Relaxed structures: P43212 Cu2S(102) on Fd-3m Ge(111)

1 cell of Cu2S(102) on 4 of Ge(111), with [010] along [10-1]; the film is strained by +1.5% and +0.8% in the plane and −1.8% along its normal. The learned potential PET-MAD placed the film on the substrate, for up to three pairs of terminations. DFT then relaxed up to 6 Å on each side of the interface, with the rest of the substrate held and the rest of the film rigid, and the same atoms of each slab alone.

The interface (56 Cu, 56 Ge, 4 H and 28 S atoms), relaxed in r2SCAN+rVV10:
144
Lattice="4.0008 0 0 0 13.8592 0 0 0 57.6" pbc="T T F"
H 2.011 1.156 6.54
H 0.011 4.621 6.54
H 2.011 8.085 6.54
H 0.011 11.55 6.54
Ge 2.009 1.157 8.082
Ge 0.009 4.622 8.082
Ge 2.009 8.086 8.082
Ge 0.009 11.551 8.082
Ge 0.008 2.312 8.861
Ge 2.008 5.776 8.861
Ge 0.008 9.241 8.861
Ge 2.008 12.706 8.861
Ge 0.007 2.311 11.306
Ge 2.008 5.775 11.306
Ge 0.007 9.24 11.306
Ge 2.008 12.705 11.306
Ge 0.007 0 12.128
Ge 2.007 3.465 12.128
Ge 0.007 6.93 12.128
Ge 2.007 10.395 12.128
Ge 0 0 14.577
Ge 2 3.465 14.577
Ge 0 6.93 14.577
Ge 2 10.394 14.577
Ge 2 1.155 15.394
Ge 0 4.62 15.394
Ge 2 8.085 15.394
Ge 0 11.549 15.394
Ge 2 1.155 17.844
Ge 0 4.62 17.844
Ge 2 8.085 17.844
Ge 0 11.549 17.844
Ge 0 2.31 18.66
Ge 2 5.775 18.66
Ge 0 9.239 18.66
Ge 2 12.704 18.66
Ge 0 2.31 21.11
Ge 2 5.775 21.11
Ge 0 9.239 21.11
Ge 2 12.704 21.11
Ge 0 0 21.927
Ge 2 3.465 21.927
Ge 0 6.93 21.927
Ge 2 10.394 21.927
Ge 2.004 3.464 24.395
Ge 3.992 6.926 24.379
Ge 1.986 10.394 24.389
Ge 0.011 13.85 24.395
Ge 2.015 1.151 25.209
Ge 0.002 4.622 25.206
Ge 1.988 8.082 25.179
Ge 3.987 11.546 25.224
Ge 2.011 8.08 27.63
Ge 2.032 1.158 27.689
Ge 0.013 4.646 27.687
Ge 3.971 11.506 27.704
Ge 0.034 2.326 28.468
Ge 2.009 5.797 28.514
Ge 0.009 9.194 28.479
Ge 1.975 12.692 28.459
Cu 0.534 2.059 30.806
Cu 0.051 4.488 30.766
Cu 3.52 8.815 30.765
Cu 2.07 6.19 30.856
Cu 1.798 12.781 30.883
S 3.825 0.019 31.261
S 2.283 10.576 31.36
S 2.078 3.532 31.539
S 0.081 6.862 31.701
Cu 1.499 8.674 32.374
Cu 0.301 10.956 32.377
Cu 2.503 1.462 32.537
Cu 0.411 13.413 33.368
Cu 2.103 4.098 33.714
Cu 3.35 6.408 33.838
S 2.021 8.114 34.535
Cu 1.902 10.415 34.478
S 1.706 1.005 34.643
S 3.907 11.492 34.583
Cu 3.679 2.155 34.747
S 0.104 4.447 34.691
Cu 1.335 6.189 35.548
Cu 0.002 8.477 35.581
Cu 2.67 13.026 35.611
Cu 2.002 1.833 36.783
Cu 3.349 4.111 36.821
Cu 0.674 11.123 36.759
S 2.016 5.762 37.686
S 0.015 9.174 37.75
S 0.016 2.192 37.849
Cu 2.033 8.049 37.769
S 2.014 12.638 37.791
Cu 0.029 13.761 37.77
Cu 1.335 3.85 38.718
Cu 0.002 6.138 38.751
Cu 2.67 10.686 38.782
Cu 0.674 8.783 39.929
Cu 3.349 1.772 39.991
Cu 2.002 13.353 39.954
S 2.016 3.423 40.856
Cu 2.033 5.71 40.939
S 0.015 6.834 40.92
Cu 0.029 11.422 40.94
S 2.014 10.298 40.961
S 0.016 13.712 41.019
Cu 1.335 1.51 41.889
Cu 0.002 3.798 41.921
Cu 2.67 8.346 41.952
Cu 0.674 6.443 43.099
Cu 2.002 11.013 43.124
Cu 3.349 13.291 43.161
S 2.016 1.083 44.026
Cu 2.033 3.37 44.109
S 0.015 4.494 44.09
S 2.014 7.959 44.132
Cu 0.029 9.082 44.11
S 0.016 11.372 44.189
Cu 0.002 1.458 45.091
Cu 2.67 6.007 45.122
Cu 1.335 13.03 45.059
Cu 0.674 4.104 46.269
Cu 2.002 8.673 46.294
Cu 3.349 10.952 46.331
Cu 1.52 1.057 47.228
S 3.58 2.27 47.168
Cu 0.053 6.641 47.186
S 2.068 12.663 47.197
S 0.022 8.976 47.299
S 2.044 5.517 47.351
Cu 1.437 10.666 48.157
Cu 0.077 12.931 48.373
Cu 2.087 3.474 48.576
Cu 0.149 1.832 49.292
Cu 3.853 8.108 49.327
Cu 1.165 5.867 49.361
Cu 3.882 10.931 50.195
Cu 1.911 12.465 50.218
S 1.889 10.043 50.42
S 3.884 13.654 50.548
Cu 2.104 1.139 50.588
Cu 3.489 4.375 50.597
S 1.52 3.276 50.755
Cu 1.899 7.769 50.839
S 3.889 6.655 51.039

The strained slab of P43212 Cu2S(102) alone (56 Cu and 28 S atoms), relaxed in r2SCAN+rVV10:
84
Lattice="4.0008 0 0 0 13.8592 0 0 0 33.6" pbc="T T F"
S 1.868 10.431 6.688
Cu 3.886 9.308 6.913
S 3.472 13.788 6.995
Cu 0.114 2.049 7.126
S 1.863 3.411 7.156
Cu 1.446 12.684 7.159
S 3.858 7.041 7.284
Cu 3.9 4.616 7.489
Cu 1.851 6.191 7.562
Cu 3.205 11.24 8.34
Cu 1.847 9.009 8.41
Cu 2.147 1.43 8.458
Cu 0.105 13.66 9.164
Cu 2.096 4.148 9.324
Cu 3.454 6.408 9.548
S 2.027 8.12 10.428
S 0.032 11.581 10.383
Cu 3.542 2.167 10.505
S 0.08 4.429 10.528
Cu 2.042 10.469 10.5
S 1.593 0.958 10.576
Cu 1.34 6.152 11.406
Cu 0.007 8.44 11.439
Cu 2.676 12.988 11.469
Cu 2.008 1.796 12.641
Cu 0.68 11.085 12.617
Cu 3.355 4.074 12.678
S 2.021 5.725 13.544
Cu 2.038 8.011 13.627
S 0.02 9.136 13.608
S 2.02 12.6 13.649
Cu 0.034 13.724 13.628
S 0.022 2.155 13.707
Cu 1.34 3.812 14.576
Cu 0.007 6.1 14.609
Cu 2.676 10.648 14.639
Cu 3.355 1.734 15.848
Cu 0.68 8.745 15.787
Cu 2.008 13.315 15.811
S 2.021 3.385 16.714
Cu 2.038 5.672 16.797
S 0.02 6.796 16.778
S 2.02 10.261 16.819
Cu 0.034 11.384 16.798
S 0.022 13.674 16.877
Cu 1.34 1.472 17.746
Cu 0.007 3.76 17.779
Cu 2.676 8.309 17.809
Cu 0.68 6.405 18.957
Cu 2.008 10.975 18.981
Cu 3.355 13.254 19.018
S 2.021 1.045 19.884
S 0.02 4.457 19.948
Cu 2.038 3.332 19.967
S 2.02 7.921 19.989
Cu 0.034 9.044 19.968
S 0.022 11.335 20.047
Cu 0.007 1.421 20.949
Cu 1.34 12.992 20.916
Cu 2.676 5.969 20.979
Cu 0.68 4.066 22.127
Cu 2.008 8.636 22.151
Cu 3.355 10.914 22.189
S 3.586 2.232 23.026
Cu 0.058 6.604 23.043
Cu 1.526 1.019 23.086
S 2.074 12.625 23.054
S 2.049 5.479 23.208
S 0.028 8.938 23.157
Cu 1.443 10.628 24.015
Cu 0.082 12.894 24.231
Cu 2.093 3.437 24.434
Cu 0.154 1.794 25.15
Cu 1.17 5.83 25.218
Cu 3.859 8.07 25.184
Cu 3.887 10.893 26.052
Cu 1.917 12.428 26.076
S 1.894 10.006 26.277
Cu 2.11 1.101 26.446
S 3.889 13.616 26.405
Cu 3.494 4.337 26.455
S 1.525 3.238 26.612
Cu 1.904 7.731 26.697
S 3.895 6.617 26.897
